Relaxed surfaces of Ca8N5 (C2/m)

Miller indices refer to the conventional cell with roughly a = 12.4 Å, b = 7.1 Å, c = 6.1 Å, beta = 109.7°. A slab's termination, or an adsorbate's site, needn't be the most stable one. Unless it was free, the lattice is the bulk crystal's, which may come from another functional.

A (111) slab (24 Ca and 15 N atoms, net moment 1.9 μB), relaxed in r2SCAN:
39
Lattice="7.2197 0 0 -1.6727 9.4624 0 0 0 25.7018" pbc="T T F"
Ca 2.093 9.299 7.747
Ca 5.571 9.267 7.728
N 1.896 1.133 8.111
Ca 0.3 2.886 8.25
N 5.511 1.368 8.321
Ca 3.502 2.885 8.258
N 1.91 4.458 9.12
Ca 3.633 6.342 9.517
Ca 0.344 6.386 9.591
N 5.62 8.036 9.728
N 2.019 8.111 9.795
Ca 1.868 0.071 10.19
Ca 5.507 0.109 10.405
Ca 1.96 4.222 11.477
Ca 5.664 4.255 11.663
N 3.827 5.681 11.9
N 0.193 5.836 11.999
Ca 5.497 7.393 12.094
Ca 2.157 7.418 12.177
N 3.864 9.198 12.851
Ca 0.024 1.516 13.525
Ca 3.904 1.541 13.607
N 1.988 3.098 13.703
N 5.574 3.252 13.802
Ca 3.737 4.679 14.039
Ca 0.222 4.711 14.225
Ca 3.893 8.824 15.297
Ca 0.313 8.862 15.512
N 0.162 0.822 15.906
N 3.781 0.897 15.974
Ca 1.837 2.547 16.111
Ca 5.768 2.591 16.185
N 0.271 4.475 16.582
Ca 5.898 6.048 17.444
N 3.89 7.565 17.381
Ca 1.881 6.048 17.452
N 0.285 7.8 17.591
Ca -1.585 9.097 17.955
Ca 2.157 9.129 17.973

A (001) slab (32 Ca and 20 N atoms, net moment 5.8 μB), relaxed in r2SCAN:
52
Lattice="7.2197 0 0 0.0103 12.4989 0 0 0 26.9047" pbc="T T F"
N 0.041 12.478 7.904
Ca 5.497 11.479 9.144
Ca 1.7 5.148 9.232
Ca 7.154 1.86 9.26
Ca 5.316 5.202 9.3
Ca 3.578 8.226 9.288
Ca 7.081 8.26 9.345
Ca 1.616 11.494 9.257
Ca 3.427 1.938 9.393
N 3.508 4.089 10.334
N 7.117 4.125 10.333
N 3.54 10.325 10.277
N 1.717 7.232 10.357
N 5.273 1 10.486
N 5.322 7.217 10.484
N 7.147 10.301 10.502
N 1.717 0.985 10.659
Ca 5.339 3.052 11.579
Ca 1.762 9.342 11.557
Ca 1.675 3.19 11.811
Ca 0.042 6.111 11.799
Ca 3.37 6.092 11.807
Ca 5.315 9.487 11.778
Ca 3.645 12.322 11.784
Ca 6.986 12.357 11.872
N 1.712 5.186 13.405
N 5.269 11.334 13.5
Ca 7.215 4.162 15.032
Ca 5.296 0.831 15.093
Ca 3.336 4.198 15.12
Ca 1.666 7.033 15.127
Ca 3.611 10.427 15.098
Ca 6.939 10.409 15.105
Ca 1.631 0.969 15.326
Ca 5.219 7.177 15.348
N 5.253 3.036 16.245
N 1.698 3.02 16.418
N 7.053 6.218 16.403
N 1.658 9.303 16.421
N 5.264 9.287 16.548
N 3.441 6.194 16.628
N 3.473 12.43 16.571
N 7.084 12.395 16.572
Ca 3.543 2.083 17.512
Ca 7.036 2.161 17.645
Ca 5.365 5.026 17.648
Ca 3.403 8.293 17.616
Ca 7.119 8.259 17.559
Ca 1.665 11.318 17.605
Ca 5.281 11.371 17.673
Ca 1.484 5.04 17.761
N 6.94 4.041 19.001

A (110) slab (16 Ca and 10 N atoms), relaxed in r2SCAN:
26
Lattice="6.3471 0 0 -2.1976 6.8771 0 0 0 25.8151" pbc="T T F"
Ca 0.803 3.93 7.208
Ca 1.299 0.328 7.837
N 2.133 2.5 8.312
N 0.915 5.846 8.351
Ca 4.135 1.047 9.077
Ca 2.874 4.767 9.242
N 4.141 6.846 9.802
Ca 1.258 2.117 10.457
Ca 0.006 5.748 10.548
N 3.194 0.974 11.362
N 1.903 4.322 11.426
Ca 2.877 6.487 11.973
Ca 3.752 3.102 12.193
Ca 2.595 0.682 13.622
Ca 1.273 4.174 13.843
N 2.246 6.339 14.389
N 3.153 2.81 14.453
Ca 4.143 4.913 15.267
Ca 5.089 1.668 15.358
N 0.009 3.815 16.013
Ca 1.275 5.894 16.573
Ca 2.212 2.737 16.738
N 4.214 1.285 17.503
N 3.234 4.815 17.464
Ca 5.049 3.456 17.978
Ca 3.346 6.731 18.607
